Relaxed point defects in LuNbO4 (C2/c)

Each is one defect in a periodic cell, named by the atoms that it adds and removes. Nearby atoms may have rearranged, and its site needn't be the most stable one. Unless it was free, the lattice is the bulk crystal's, which may come from another functional.

One interstitial Co atom (CoLu10Nb10O40, charge +2, atomic moments summing to 1 μB), loosely relaxed in r2SCAN:
61
Lattice="7.1217 5.4164 3.7574 7.1217 -5.4164 3.7574 3.291 5.4164 -7.4856" pbc="T T T"
O 4.086 5.068 -6.416
O 5.716 3.039 -4.921
O 6.122 5.701 -4.85
Lu 7.726 4.003 -4.666
Nb 4.226 4.175 -4.706
O 2.749 3.047 -4.408
O 11.048 7.742 -3.086
O 7.54 2.337 -3.046
O 11.498 5.054 -2.966
Nb 6.058 1.216 -2.807
Lu 9.561 1.346 -2.796
Nb 9.561 6.631 -2.796
O 7.623 5.054 -2.626
O 4.585 2.322 -2.476
O 11.582 2.338 -2.549
O 8.074 7.744 -2.506
O 9.391 3.016 -1.193
O 6.209 0.359 -1.057
O 9.745 5.709 -1.106
Nb 7.934 4.154 -0.958
Lu 7.85 -1.405 -0.913
Lu 4.356 4.014 -0.932
Lu 11.397 4.002 -0.926
Nb 14.899 4.174 -0.886
O 9.446 0.28 -0.824
O 2.503 0.358 -0.806
O 13.408 3.038 -0.674
O 13.001 5.701 -0.741
O 6.395 3.162 -0.581
O 4.126 2.32 0.611
O 11.167 2.278 0.668
O 7.962 5.104 0.743
O 11.484 -0.37 0.76
Lu 13.253 1.347 0.812
O 15.036 5.067 0.825
O 4.569 -0.28 0.85
Nb 9.648 1.146 0.874
Nb 2.652 1.217 0.944
Lu 9.661 6.831 0.913
Lu 6.172 1.413 0.981
O 11.263 5.138 1.044
O 7.869 -0.313 1.152
O 8.245 2.323 1.25
O 9.439 -2.254 2.472
O 5.963 3.045 2.543
O 12.878 3.159 2.511
O 10.096 0.55 2.747
Co 11.477 1.897 2.827
Lu 7.983 4.011 2.807
Nb 11.477 4.466 2.826
Nb 7.899 -1.265 2.852
O 12.859 0.552 2.906
O 6.086 0.291 3.001
O 6.441 -2.405 3.08
O 10.077 3.159 3.138
O 14.71 2.323 4.401
Nb 13.307 1.147 4.78
Lu 9.7 1.346 4.839
O 11.47 -0.372 4.892
O 11.785 2.276 4.98
O 13.509 0.279 6.477

One interstitial Co atom (CoLu10Nb10O40, charge +4, atomic moments summing to 1 μB), loosely relaxed in r2SCAN:
61
Lattice="7.1217 5.4164 3.7574 7.1217 -5.4164 3.7574 3.291 5.4164 -7.4856" pbc="T T T"
O 4.091 5.143 -6.365
O 5.804 3.051 -4.833
O 6.093 5.773 -4.818
Lu 7.77 4.107 -4.659
Nb 4.29 4.17 -4.694
O 2.822 3.064 -4.348
O 11.099 7.84 -3.01
O 11.448 5.143 -2.948
Nb 6.172 1.332 -2.795
Lu 9.615 1.389 -2.816
O 7.665 2.531 -2.824
Nb 9.588 6.693 -2.802
O 7.626 5.167 -2.716
O 8.093 7.811 -2.556
O 11.56 2.423 -2.543
O 4.594 2.226 -2.418
O 6.101 0.282 -1.145
Lu 11.493 4.114 -1.053
Nb 7.748 4.258 -1.059
O 9.671 5.792 -1.121
Lu 7.91 -1.438 -0.982
O 9.474 0.23 -0.851
O 9.425 3.22 -0.871
Nb 14.891 4.212 -0.901
Lu 4.338 3.979 -0.849
O 2.578 0.374 -0.705
O 6.153 5.697 -0.684
O 12.952 5.823 -0.688
O 6.403 3.074 -0.578
O 13.393 3.11 -0.606
O 11.037 2.185 0.672
O 4.155 2.396 0.728
O 11.519 -0.394 0.836
O 15.075 5.178 0.768
O 4.624 -0.248 0.885
Lu 13.185 1.416 0.948
O 8.359 4.764 0.874
Nb 9.683 0.791 0.964
Nb 2.659 1.279 0.973
Lu 6.185 1.416 0.981
Co 9.685 3.458 0.968
Lu 9.685 6.782 0.966
O 7.851 -0.398 1.093
O 11.02 4.77 1.055
O 8.33 2.183 1.257
O 9.427 -2.354 2.522
O 5.977 3.109 2.534
O 12.965 3.073 2.508
O 9.896 0.231 2.779
O 9.944 3.223 2.799
Nb 7.959 -1.247 2.867
O 6.446 -2.366 3.005
O 6.158 0.355 2.989
Lu 7.874 4.111 2.985
Nb 11.624 4.264 2.983
O 14.777 2.225 4.347
Nb 13.198 1.331 4.722
Lu 9.755 1.39 4.744
O 11.704 2.53 4.756
O 11.418 -0.239 4.915
O 13.544 0.405 6.371
